Relaxed crystal structures

K4NiO4 (P-1), relaxed in r2SCAN:
{"group": "P-1", "cell": {"a": 6.464, "b": 6.298, "c": 9.056, "alpha": 98.39, "beta": 107.01, "gamma": 68.57}, "sites": [["K", "2i", 0.2157, 0.7269, 0.0417], ["K", "2i", 0.4324, 0.2288, 0.1471], ["K", "2i", 0.4933, 0.7216, 0.4367], ["K", "2i", 0.9575, 0.2292, 0.3722], ["Ni", "2i", 0.8417, 0.7455, 0.2477], ["O", "2i", 0.6613, 0.5682, 0.1838], ["O", "2i", 0.8253, 0.9195, 0.0999], ["O", "2i", 0.1371, 0.561, 0.3271], ["O", "2i", 0.7133, 0.9588, 0.3846]]}

K3NiO4 (I-42m), relaxed in r2SCAN:
{"group": "I-42m", "cell": {"a": 6.551, "c": 6.878}, "sites": [["K", "2b", 0, 0, 0.5], ["K", "4d", 0, 0.5, 0.25], ["Ni", "2a", 0, 0, 0], ["O", "8i", 0.1569, 0.1569, 0.1455]]}

K3NiO3 (P21/m), relaxed in r2SCAN:
{"group": "P2_1/m", "cell": {"a": 7.667, "b": 5.477, "c": 7.591, "beta": 119.6}, "sites": [["K", "2e", 0.0879, 0.25, 0.3631], ["K", "2e", 0.2784, 0.25, 0.9006], ["K", "2e", 0.6401, 0.25, 0.7424], ["Ni", "2e", 0.6622, 0.25, 0.3423], ["O", "2e", 0.4185, 0.25, 0.3009], ["O", "2e", 0.8829, 0.25, 0.5767], ["O", "2e", 0.697, 0.25, 0.1235]]}

K7Ni2O8 (P1), relaxed in r2SCAN:
{"group": "P1", "cell": {"a": 6.366, "b": 6.38, "c": 9.464, "alpha": 101.32, "beta": 110.41, "gamma": 66.66}, "sites": [["K", "1a", 0.2157, 0.7269, 0.0417], ["K", "1a", 0.7425, 0.4578, 0.9372], ["K", "1a", 0.4861, 1.1446, 1.1038], ["K", "1a", 0.4679, 0.6516, 0.4486], ["K", "1a", 0.5204, 0.1986, 0.6005], ["K", "1a", 0.9516, 0.1509, 0.3859], ["K", "1a", 0.0397, 0.7164, 0.6592], ["Ni", "1a", 0.8442, 0.6583, 0.2895], ["Ni", "1a", 0.1402, 0.2012, 0.7567], ["O", "1a", 0.6553, 0.4902, 0.2083], ["O", "1a", 0.8837, 0.7743, 0.1478], ["O", "1a", 0.1266, 0.4843, 0.4044], ["O", "1a", 0.6911, 0.8961, 0.3973], ["O", "1a", 0.3315, 0.3657, 0.842], ["O", "1a", 0.1011, 0.0774, 0.8951], ["O", "1a", 0.8512, 0.3888, 0.6553], ["O", "1a", 0.2718, -0.0213, 0.634]]}

K6Ni2O7 (P-1), relaxed in r2SCAN:
{"group": "P-1", "cell": {"a": 6.382, "b": 7.675, "c": 7.247, "alpha": 73.67, "beta": 79.46, "gamma": 50.26}, "sites": [["K", "2i", 0.5891, 0.7231, 0.4422], ["K", "2i", -0.0628, 0.242, 0.2564], ["K", "2i", 0.4503, 0.2654, 0.0753], ["Ni", "2i", 1.046, 0.7753, 0.211], ["O", "1a", 0, 0, 0], ["O", "2i", 0.9196, 0.651, 0.1425], ["O", "2i", 0.4001, 0.5753, 0.2537], ["O", "2i", 0.8253, 0.9279, 0.395]]}

K5Ni2O6 (C2/m), relaxed in r2SCAN:
{"group": "C2/m", "cell": {"a": 7.038, "b": 11.245, "c": 6.412, "beta": 101.77}, "sites": [["K", "4g", 0, 0.2419, 0], ["K", "4h", 0, 0.187, 0.5], ["K", "2b", 0.5, 0, 0], ["Ni", "4i", 0.1637, 0, 0.1687], ["O", "4i", 0.1051, 0, 0.8545], ["O", "8j", 0.2825, 0.1368, 0.2462]]}

K5Ni2O6 (Cm), relaxed in r2SCAN:
{"group": "Cm", "cell": {"a": 6.933, "b": 10.486, "c": 6.59, "beta": 100.82}, "sites": [["K", "4b", 0.99, 0.2871, 0.98], ["K", "4b", 0.0192, 0.1754, 0.506], ["K", "2a", 0.584, 0, 0.3989], ["Ni", "2a", 0.1563, 0, 0.1456], ["Ni", "2a", 0.8285, 0, 0.8489], ["O", "2a", 0.1032, 0, 0.8551], ["O", "2a", 0.8795, 0, 0.1427], ["O", "4b", 0.2709, 0.1429, 0.2509], ["O", "4b", 0.7264, 0.142, 0.7266]]}

K2NiO3 (C2/m), relaxed in r2SCAN:
{"group": "C2/m", "cell": {"a": 6.779, "b": 10.136, "c": 6.812, "beta": 105.55}, "sites": [["K", "4g", 0, 0.3147, 0], ["K", "4h", 0, 0.1766, 0.5], ["Ni", "4i", 0.1665, 0, 0.1646], ["O", "4i", 0.1231, 0, 0.8767], ["O", "8j", 0.2631, 0.1506, 0.2619]]}

K5Ni2O6 (Immm), relaxed in r2SCAN:
{"group": "Immm", "cell": {"a": 6.046, "b": 9.788, "c": 7.758}, "sites": [["K", "8l", 0, 0.3481, 0.2936], ["K", "2c", 0.5, 0.5, 0], ["Ni", "4g", 0, 0.1425, 0], ["O", "4e", 0.1987, 0, 0], ["O", "8n", 0.2113, 0.2678, 0]]}

K5Ni2O6 (C2), relaxed in r2SCAN:
{"group": "C2", "cell": {"a": 6.969, "b": 11.122, "c": 6.534, "beta": 102.72}, "sites": [["K", "2a", 0, 0.28, 0], ["K", "2a", 0, 0.7714, 0], ["K", "2b", 0, 0.2194, 0.5], ["K", "4c", 0.6526, 1.0151, 0.3691], ["Ni", "4c", 0.1802, 0.0289, 0.1424], ["O", "4c", 0.0902, 0.039, 0.848], ["O", "4c", 0.2967, 0.1592, 0.2632], ["O", "4c", 0.31, 0.8957, 0.2424]]}
